Relaxed surfaces of ZnMgS2 (Pna21)

Miller indices refer to the conventional cell with roughly a = 6.8 Å, b = 7.9 Å, c = 6.4 Å. A slab's termination, or an adsorbate's site, needn't be the most stable one. Unless it was free, the lattice is the bulk crystal's, which may come from another functional.

A (010) slab (8 Mg, 16 S and 8 Zn atoms), relaxed in r2SCAN:
32
Lattice="6.3621 0 0 0 6.7741 0 0 0 28.156" pbc="T T F"
S 2.479 3.922 7.061
S 5.518 6.379 7.158
Mg 0.201 4.29 7.58
Zn 3.399 5.868 7.666
S 2.311 0.482 9.141
Zn 6.306 0.544 9.108
Mg 3.145 2.778 9.084
S 5.608 2.793 9.233
S 5.593 6.17 11.065
S 2.324 3.877 11.152
Zn 6.339 3.937 11.155
Mg 3.134 6.183 11.188
Mg 6.317 0.595 13.073
Zn 3.149 2.852 13.079
S 5.493 2.891 13.055
S 2.407 0.625 13.176
S 2.407 4.012 14.98
Mg 6.317 3.983 15.083
Zn 3.149 6.239 15.077
S 5.493 6.278 15.101
S 2.324 0.49 17.004
Zn 6.339 0.55 17.001
Mg 3.134 2.796 16.968
S 5.593 2.783 17.091
S 5.608 6.18 18.923
S 2.311 3.869 19.015
Zn 6.306 3.931 19.047
Mg 3.145 6.165 19.072
Zn 3.399 2.481 20.49
Mg 0.201 0.902 20.576
S 5.518 2.992 20.998
S 2.479 0.535 21.095

A (010) slab (8 Mg, 16 S and 8 Zn atoms), relaxed in r2SCAN:
32
Lattice="6.3621 0 0 0 6.7741 0 0 0 28.1494" pbc="T T F"
S 2.491 0.515 7.144
S 5.534 2.957 7.07
Mg 0.18 0.877 7.547
Zn 3.43 2.493 7.663
S 2.416 3.971 9.121
Mg 6.304 3.981 9.115
Zn 3.142 6.221 9.083
S 5.5 6.277 9.236
S 2.318 0.49 11.051
Zn 6.336 0.545 11.165
Mg 3.131 2.794 11.158
S 5.594 2.78 11.165
Zn 6.324 3.929 13.069
Mg 3.131 6.187 13.087
S 5.587 6.16 13.051
S 2.304 3.894 13.165
S 5.485 2.88 14.984
S 2.406 0.614 15.099
Mg 6.312 0.587 15.062
Zn 3.143 2.845 15.08
S 2.413 3.994 16.984
Mg 6.312 3.98 16.991
Zn 3.155 6.229 16.985
S 5.499 6.285 17.098
S 2.319 0.497 18.913
Mg 3.123 2.794 19.034
S 5.597 2.803 19.029
Zn 6.323 0.553 19.066
Zn 0.249 4.281 20.486
Mg 3.361 5.897 20.602
S 5.672 6.259 21.005
S 2.353 3.817 21.079

A (110) slab (8 Mg, 16 S and 8 Zn atoms), relaxed in r2SCAN with the first 13 atoms held:
32
Lattice="6.3621 0 0 0 10.363 0 0 0 23.8195" pbc="T T F"
Mg 3.174 5.524 10.144
S 5.628 5.455 10.168
Mg 6.355 1.113 11.036
S 2.447 1.08 11.101
Zn 3.188 9.248 11.465
S 5.53 9.23 11.533
S 2.349 4.706 12.294
Zn 0.007 4.776 12.286
S 5.53 2.644 12.746
Zn 3.188 2.574 12.754
S 2.349 8.483 13.507
Zn 0.007 8.465 13.576
S 5.628 6.27 13.939
S 2.422 0.371 7.092
S 5.581 8.508 7.545
Zn 0.292 0.1 7.677
Zn 3.446 8.984 8.018
S 2.427 4.166 8.299
Mg 3.134 1.93 8.815
S 5.63 1.855 8.806
Zn 0.341 3.873 8.918
Mg 6.343 7.764 9.715
S 2.449 7.842 9.757
Mg 3.169 6.245 14.037
S 2.44 1.906 14.892
Mg 3.445 10.078 14.908
Mg 6.313 1.724 14.959
S 5.718 9.784 15.365
Mg 0.232 5.161 15.87
Zn 3.492 3.595 16.091
S 2.522 5.603 16.272
S 5.584 3.211 16.731

A (100) slab (8 Mg, 16 S and 8 Zn atoms), relaxed in r2SCAN:
32
Lattice="6.3621 0 0 0 7.8424 0 0 0 25.7144" pbc="T T F"
S 5.709 4.941 7.038
S 5.572 0.925 7.124
Mg 3.446 4.925 7.596
Zn 3.479 0.962 7.793
Mg 6.299 2.942 8.25
Zn 6.266 6.846 8.194
S 2.312 6.92 8.318
S 2.417 2.891 8.415
S 5.571 6.809 10.505
S 5.488 2.995 10.609
Mg 3.121 6.87 10.648
Zn 3.151 2.944 10.68
Mg 6.288 0.969 11.707
S 2.285 4.846 11.703
Zn 6.295 4.914 11.662
S 2.383 1.044 11.809
S 5.564 4.966 13.906
S 5.466 0.924 14.011
Mg 3.107 4.89 14.007
Zn 3.114 0.993 14.052
Zn 6.332 6.865 15.035
Mg 6.302 2.949 15.066
S 2.307 6.916 15.106
S 2.39 2.888 15.21
S 5.598 6.812 17.299
S 5.494 2.999 17.397
Zn 3.085 2.925 17.52
Mg 3.117 6.864 17.465
Zn 0.298 4.883 17.921
Mg 0.264 1.003 18.119
S 2.391 4.846 18.59
S 2.528 1.019 18.676

A (210) slab (16 Mg, 32 S and 16 Zn atoms), relaxed in r2SCAN with the first 24 atoms held:
64
Lattice="6.3621 0 0 0 17.0851 0 0 0 26.3369" pbc="T T F"
S 5.628 16.878 11.004
Mg 3.174 16.827 11.056
Zn 0.007 1.996 11.316
S 2.349 2.034 11.256
Zn 3.188 6.508 11.874
S 5.53 6.578 11.887
Zn 0.007 8.749 12.089
S 2.349 8.68 12.075
Zn 3.188 13.261 12.646
S 5.53 13.224 12.706
Mg 6.355 15.515 12.906
S 2.447 15.464 12.958
S 5.628 2.833 13.381
Mg 3.174 2.906 13.379
S 2.447 5.225 13.691
Mg 6.355 5.152 13.693
S 5.628 9.678 14.114
Mg 3.174 9.628 14.165
Zn 0.007 11.881 14.425
S 2.349 11.919 14.365
Zn 3.188 16.394 14.983
S 5.53 16.463 14.997
Zn 0.007 1.55 15.198
S 2.349 1.48 15.184
S 5.719 0.082 7.058
S 2.52 2.636 7.378
Mg 3.446 0.457 7.529
Mg 0.257 2.121 7.818
S 5.692 6.919 7.826
S 2.374 9.312 8.078
Mg 3.39 7.19 8.306
Zn 0.267 8.799 8.612
S 5.581 13.709 8.64
S 2.343 15.898 8.94
Zn 6.289 15.882 8.897
Zn 3.468 13.939 9.224
Zn 3.166 3.354 9.471
S 5.528 3.329 9.594
S 2.451 5.57 9.849
Mg 6.347 5.628 9.76
Mg 3.151 10.105 10.214
S 5.623 10.046 10.277
Mg 6.33 12.404 10.517
S 2.435 12.433 10.588
Zn 3.149 6.001 15.823
S 5.514 6.009 15.809
S 2.447 8.257 16.054
Mg 6.341 8.302 16.067
S 5.613 12.708 16.483
Mg 3.143 12.781 16.546
S 2.433 15.119 16.797
Mg 6.324 15.026 16.855
Zn 0.286 4.498 17.06
S 5.615 2.47 17.243
Mg 3.121 2.52 17.327
S 2.395 4.804 17.622
Zn 3.42 9.576 17.675
Zn 0.237 11.117 17.829
S 5.561 9.172 18.185
S 2.378 11.424 18.398
Zn 3.458 16.366 18.453
Mg 0.243 0.839 18.768
S 5.557 15.825 18.99
S 2.529 1.155 19.239

A (320) slab (24 Mg, 48 S and 24 Zn atoms), relaxed in r2SCAN with the first 48 atoms held:
96
Lattice="6.3621 0 0 0 27.1493 0 0 0 26.2199" pbc="T T F"
Mg 3.174 10.733 11.126
S 5.628 10.661 11.136
Mg 3.174 17.501 11.137
S 5.628 17.545 11.08
Zn 0.007 19.77 11.137
S 2.349 19.8 11.074
S 2.349 26.496 11.126
Zn 0.007 26.567 11.132
S 5.53 3.933 11.233
Zn 3.188 3.964 11.169
S 2.447 6.188 11.226
Mg 6.355 6.233 11.169
Mg 6.355 13.001 11.18
S 2.447 13.072 11.17
Zn 3.188 24.316 11.175
S 5.53 24.387 11.18
S 5.628 0.573 13.037
S 2.349 2.828 13.03
Mg 3.174 0.528 13.094
Zn 0.007 2.797 13.094
Zn 3.188 7.343 13.131
S 5.53 7.414 13.137
S 2.349 9.524 13.083
Zn 0.007 9.594 13.088
Zn 3.188 14.141 13.126
Mg 6.355 16.41 13.126
S 5.628 20.838 13.093
Mg 3.174 20.91 13.083
S 2.447 23.249 13.127
Mg 6.355 23.177 13.137
S 5.53 14.11 13.189
S 2.447 16.365 13.183
Mg 3.174 3.937 15.04
S 5.628 3.865 15.049
S 5.628 10.749 14.994
S 2.349 13.004 14.987
S 2.349 19.7 15.04
Zn 0.007 19.771 15.045
Mg 6.355 6.205 15.094
S 2.447 6.276 15.084
Mg 3.174 10.705 15.051
Zn 0.007 12.973 15.051
Zn 3.188 17.52 15.088
S 5.53 17.59 15.094
Zn 3.188 24.317 15.082
S 5.53 24.287 15.146
S 2.447 26.541 15.14
Mg 6.355 26.586 15.083
S 5.722 24.227 7.128
S 2.385 26.659 7.091
S 5.576 3.98 7.187
S 2.417 6.256 7.152
Mg 3.436 24.6 7.555
Zn 3.439 4.362 7.731
Zn 0.29 5.876 7.682
Zn 0.287 26.181 7.688
Mg 3.152 0.557 9.114
S 5.627 7.386 9.123
Mg 3.129 7.453 9.143
S 2.429 9.748 9.057
S 2.406 16.401 9.116
S 5.623 0.474 9.18
Mg 6.338 2.823 9.17
S 2.445 2.907 9.218
S 5.589 14.114 9.159
S 5.609 20.783 9.198
Mg 6.315 23.087 9.184
S 2.447 23.153 9.254
Zn 0.342 9.346 9.609
Zn 0.264 16.038 9.64
Zn 3.449 14.507 9.664
Zn 3.495 21.166 9.669
Zn 0.313 2.522 16.567
Zn 3.474 7.706 16.59
Mg 0.228 9.319 16.704
Mg 3.446 14.299 16.669
S 2.353 23.194 16.949
Mg 3.177 20.894 17.041
S 5.642 20.936 16.95
Zn 3.122 0.646 17.105
S 5.538 0.616 17.073
S 2.432 2.837 17.07
S 5.58 7.231 17.143
S 2.529 9.662 17.138
S 5.721 13.928 17.059
Mg 6.311 16.268 17.091
S 2.44 16.455 17.057
Zn 6.353 23.184 17.073
Zn 3.494 17.891 18.551
Mg 0.236 19.468 18.629
Mg 3.448 24.614 18.562
Mg 0.277 26.294 18.662
S 5.585 17.393 19.112
S 2.526 19.828 19.107
S 5.709 24.147 19.063
S 2.55 26.729 19.08

A (120) slab (16 Mg, 32 S and 16 Zn atoms), relaxed in r2SCAN:
64
Lattice="6.3621 0 0 0 15.6543 0 0 0 25.7849" pbc="T T F"
S 2.397 15.619 7.023
S 2.508 3.977 7.094
S 2.396 11.644 7.107
S 2.527 7.835 7.164
Mg 0.261 3.911 7.709
Mg 0.244 7.863 7.671
Zn 0.309 11.73 7.787
Zn 0.34 15.605 7.777
Mg 3.116 1.929 8.221
Mg 3.11 13.659 8.232
Zn 3.087 5.88 8.252
Zn 3.088 9.779 8.267
S 5.599 13.678 8.347
S 5.594 1.849 8.422
S 5.495 9.87 8.389
S 5.488 5.886 8.455
S 2.302 5.831 10.519
S 2.311 1.867 10.592
S 2.384 9.842 10.566
S 2.397 13.704 10.641
Zn 6.336 1.928 10.681
Zn 6.332 5.844 10.668
Mg 6.297 9.791 10.724
Mg 6.304 13.71 10.72
Zn 3.119 -0.001 11.73
Mg 3.116 3.872 11.72
S 5.578 3.887 11.711
Mg 3.105 7.798 11.694
Zn 3.102 11.749 11.715
S 5.469 0.071 11.782
S 5.562 7.735 11.817
S 5.449 11.751 11.877
S 2.268 11.701 13.908
S 2.381 0.062 13.968
S 2.288 7.726 14.003
Mg 6.286 -0.001 14.091
S 2.397 3.91 14.073
Mg 6.297 3.925 14.065
Zn 6.301 7.798 14.055
Zn 6.283 11.702 14.07
Zn 3.15 1.953 15.117
Zn 3.155 5.869 15.104
Mg 3.123 9.741 15.065
S 5.578 9.747 15.144
Mg 3.116 13.66 15.06
S 5.492 5.93 15.193
S 5.565 13.609 15.219
S 5.483 1.965 15.266
S 2.307 1.91 17.329
S 2.413 5.948 17.363
S 2.418 9.773 17.438
S 2.314 13.581 17.396
Zn 6.268 1.917 17.533
Zn 6.269 13.672 17.518
Mg 6.297 5.868 17.564
Mg 6.291 9.792 17.553
Zn 3.521 7.846 18.008
Zn 3.49 11.721 17.998
Mg 3.442 3.885 18.076
Mg 3.425 15.588 18.114
S 5.708 15.616 18.62
S 5.689 3.819 18.691
S 5.577 11.807 18.678
S 5.578 7.832 18.762

A (110) slab (16 Mg, 32 S and 16 Zn atoms), relaxed in r2SCAN:
64
Lattice="6.3621 0 0 0 20.726 0 0 0 25.0403" pbc="T T F"
S 2.357 0.335 7.061
S 5.517 18.849 7.544
Zn 0.238 0.076 7.697
Zn 3.383 19.33 8.022
S 2.357 4.14 8.226
S 2.312 14.449 8.282
Mg 3.09 1.918 8.75
S 5.635 12.083 8.792
S 5.581 1.817 8.852
Zn 0.301 3.829 8.928
Zn 0.217 14.107 8.976
Mg 3.331 12.496 9.144
S 2.46 7.884 9.591
Mg 6.287 18.063 9.695
S 2.389 18.203 9.77
Mg 3.085 5.576 10.016
Mg 3.097 15.869 10.057
S 5.564 5.422 10.161
Mg 0.209 7.614 10.175
S 5.562 15.776 10.212
S 2.397 1.099 11.028
Mg 6.287 11.449 11.031
Mg 6.297 1.07 11.106
S 2.397 11.424 11.112
Zn 3.108 9.163 11.362
S 5.47 19.538 11.502
Zn 3.121 19.638 11.494
S 5.462 9.21 11.561
S 2.304 4.747 12.238
Zn 6.321 4.759 12.314
S 2.29 15.079 12.263
Zn 6.295 15.119 12.364
Zn 3.114 2.594 12.676
Zn 3.14 12.953 12.726
S 5.471 2.634 12.778
S 5.485 12.966 12.802
S 2.281 8.503 13.479
Zn 6.302 18.801 13.546
S 2.289 18.901 13.538
Zn 6.289 8.55 13.679
S 5.578 6.288 13.929
Mg 3.116 16.642 13.934
Mg 3.106 6.264 14.009
S 5.579 16.614 14.012
S 2.381 1.937 14.828
Mg 3.39 10.099 14.865
S 2.383 12.29 14.88
Mg 6.278 1.844 14.983
Mg 6.266 12.137 15.024
S 5.57 20.236 15.27
Mg 3.106 20.375 15.346
S 5.642 9.829 15.45
Mg 0.15 5.217 15.897
Zn 3.399 3.606 16.065
Zn 3.482 13.883 16.112
S 2.454 5.63 16.248
S 2.4 15.895 16.188
Mg 6.271 15.795 16.29
S 5.493 3.263 16.758
S 5.538 13.573 16.814
Zn 0.202 19.108 17.018
Zn 3.419 17.636 17.343
S 2.336 19.59 17.496
S 5.538 17.377 17.979

A (210) slab (32 Mg, 64 S and 32 Zn atoms), relaxed in r2SCAN:
128
Lattice="6.3621 0 0 0 34.1702 0 0 0 27.0716" pbc="T T F"
S 5.674 0.08 7.049
S 2.471 2.63 7.397
Mg 3.406 0.455 7.552
Mg 0.209 2.11 7.836
S 5.644 6.899 7.801
S 5.681 24.002 7.799
S 2.324 9.302 8.053
S 2.345 26.415 8.075
Mg 3.35 7.187 8.31
Mg 3.4 24.315 8.299
Zn 0.225 8.772 8.6
Zn 0.245 25.869 8.61
S 5.526 30.787 8.608
S 5.519 13.727 8.66
S 2.342 15.971 8.884
Zn 6.255 32.952 8.87
S 2.301 33 8.982
Zn 3.383 14.028 9.261
Zn 3.432 31.043 9.253
Zn 0.205 15.561 9.411
S 5.531 20.323 9.429
Zn 3.119 3.361 9.482
S 5.479 3.307 9.62
Mg 6.303 5.608 9.729
Mg 6.282 22.604 9.684
S 2.406 22.689 9.825
S 2.404 5.572 9.859
Zn 3.435 20.66 10.034
Mg 3.105 10.127 10.174
Mg 3.123 27.226 10.199
S 5.574 10.011 10.27
S 5.591 27.125 10.264
Mg 6.296 12.348 10.487
Mg 6.303 29.481 10.468
S 2.4 12.438 10.609
S 2.4 29.537 10.624
Mg 3.134 16.868 10.982
S 5.6 16.873 11.042
S 5.573 33.935 10.98
Mg 3.114 33.951 11.113
Zn 6.302 19.128 11.223
S 2.29 2.06 11.283
S 2.302 19.152 11.295
Zn 6.303 1.965 11.357
S 5.479 6.577 11.841
S 5.496 23.641 11.819
Zn 3.132 6.506 11.898
Zn 3.149 23.637 11.882
S 2.304 8.695 12.028
Zn 6.319 8.75 12.12
S 2.309 25.802 12.057
Zn 6.318 25.82 12.082
S 5.496 13.213 12.661
Zn 3.147 13.261 12.695
Zn 3.148 30.342 12.715
S 5.488 30.298 12.65
S 2.414 15.487 12.925
Mg 6.295 32.592 12.898
Mg 6.312 15.509 12.959
S 2.392 32.552 12.978
S 5.576 19.906 13.35
S 5.572 2.822 13.408
Mg 3.11 2.915 13.418
Mg 3.124 19.981 13.447
Mg 6.305 5.162 13.625
S 2.395 5.237 13.722
Mg 6.291 22.228 13.654
S 2.391 22.321 13.663
Mg 3.131 9.634 14.112
S 5.595 9.656 14.147
S 5.573 26.761 14.093
Mg 3.114 26.721 14.174
S 2.315 11.93 14.411
Zn 6.328 11.881 14.377
S 2.307 29.015 14.421
Zn 6.329 28.971 14.357
Zn 3.138 16.393 14.952
S 5.485 16.448 15.043
Zn 3.137 33.493 14.99
S 5.49 33.511 15.015
Zn 6.33 1.505 15.189
S 2.298 18.566 15.231
Zn 6.313 18.637 15.174
S 2.315 1.502 15.252
Zn 3.122 23.178 15.714
Zn 3.121 6.015 15.849
S 5.483 5.991 15.777
S 5.471 23.083 15.789
S 2.419 8.27 16.03
Mg 6.295 25.362 15.959
Mg 6.316 8.274 16.09
S 2.392 25.378 16.091
S 5.581 29.776 16.447
S 5.581 12.705 16.462
Mg 3.115 12.795 16.585
Mg 3.122 29.832 16.604
S 2.393 15.132 16.801
S 2.41 32.188 16.807
Mg 6.286 15.016 16.898
Mg 6.304 32.087 16.872
Zn 0.254 4.483 17.038
S 5.587 2.454 17.246
S 5.585 19.571 17.212
Mg 3.122 19.535 17.343
Mg 3.101 2.539 17.387
S 2.298 21.836 17.452
S 2.35 4.82 17.643
Zn 6.3 21.782 17.589
Zn 3.386 9.581 17.661
Zn 0.202 11.115 17.811
Zn 0.251 28.27 17.818
S 5.482 26.313 18.089
S 5.523 9.172 18.188
Zn 3.074 26.361 18.202
S 2.337 11.415 18.411
Zn 3.406 16.371 18.472
S 2.345 28.527 18.464
Zn 3.426 33.444 18.461
Mg 0.219 0.828 18.772
Mg 0.169 17.956 18.762
S 5.506 15.841 19.019
S 5.526 32.898 18.997
Mg 3.39 23.033 19.236
S 2.5 1.141 19.272
S 2.463 18.244 19.27
Mg 0.225 24.688 19.519
S 5.652 22.513 19.674
S 2.493 25.063 20.023
